Relaxed structures: ZrWSi

Films of ZrWSi were cut with (001) or (100) faces. Each has the bulk's composition, and bare surfaces. Indices refer to the conventional cell of the ordered crystal (Pnma). The in-plane lattice was held at the bulk's, and all atoms relaxed.

ZrWSi (Pnma), relaxed in PBEsol (Quantum ESPRESSO):
{"group": "Pnma", "cell": {"a": 6.924, "b": 3.506, "c": 8.163}, "sites": [["Si", "4c", 0.2439, 0.75, 0.6406], ["W", "4c", 0.1304, 0.25, 0.4405], ["Zr", "4c", 0.0415, 0.25, 0.8333]]}

The (001) surface of ZrWSi (Pnma), 8.2 Å film, relaxed in r2SCAN (VASP):
12
Lattice="6.9596 0 0 0 3.5428 0 0 0 19.8069" pbc="T T F"
Zr 3.127 2.657 6.608
Si 5.25 0.886 6.699
W 0.922 0.886 7.43
W 6.07 2.657 8.31
Si 1.728 2.657 9.017
Zr 3.781 0.886 9.25
Zr 0.301 0.886 10.557
Si 5.208 2.657 10.79
W 2.591 2.657 11.497
W 4.401 0.886 12.377
Si 1.77 0.886 13.108
Zr 6.607 2.657 13.199

The (001) surface of ZrWSi (Pnma), 8.2 Å film, relaxed in PBEsol (Quantum ESPRESSO):
12
Lattice="6.9235 0 0 0 3.5066 0 0 0 19.8069" pbc="T T F"
Zr 3.1 2.63 6.64
Si 5.213 0.877 6.695
W 0.92 0.877 7.433
W 6.049 2.63 8.317
Si 1.726 2.63 9.032
Zr 3.763 0.877 9.246
Zr 0.302 0.877 10.561
Si 5.187 2.63 10.775
W 2.588 2.63 11.49
W 4.381 0.877 12.373
Si 1.751 0.877 13.112
Zr 6.561 2.63 13.167

The (100) surface of ZrWSi (Pnma), 10.4 Å film, relaxed in r2SCAN (VASP):
18
Lattice="3.5428 0 0 0 8.2007 0 0 0 22.8178" pbc="T T F"
Zr 0.886 5.506 6.689
W 0.886 0.447 7.374
Si 0.886 2.95 7.804
Si 2.657 7.089 7.9
W 2.657 4.606 8.733
Zr 2.657 1.368 9.351
Zr 0.886 6.814 9.991
W 0.886 3.608 10.571
Si 2.657 5.22 11.353
Si 0.886 1.12 11.464
W 2.657 7.709 12.247
Zr 2.657 2.713 12.827
Zr 0.886 5.469 13.467
W 0.886 0.506 14.085
Si 0.886 2.988 14.918
Si 2.657 7.05 15.013
W 2.657 4.548 15.444
Zr 2.657 1.405 16.129

The (100) surface of ZrWSi (Pnma), 10.4 Å film, relaxed in PBEsol (Quantum ESPRESSO):
18
Lattice="3.5066 0 0 0 8.163 0 0 0 22.8178" pbc="T T F"
Zr 0.877 5.494 6.717
W 0.877 0.449 7.372
Si 0.877 2.934 7.803
Si 2.63 7.052 7.939
W 2.63 4.587 8.75
Zr 2.63 1.362 9.352
Zr 0.877 6.779 10.006
W 0.877 3.583 10.565
Si 0.877 1.114 11.449
Si 2.63 5.195 11.369
W 2.63 7.665 12.253
Zr 2.63 2.698 12.812
Zr 0.877 5.443 13.465
W 0.877 0.506 14.068
Si 0.877 2.97 14.878
Si 2.63 7.015 15.014
W 2.63 4.531 15.446
Zr 2.63 1.412 16.1
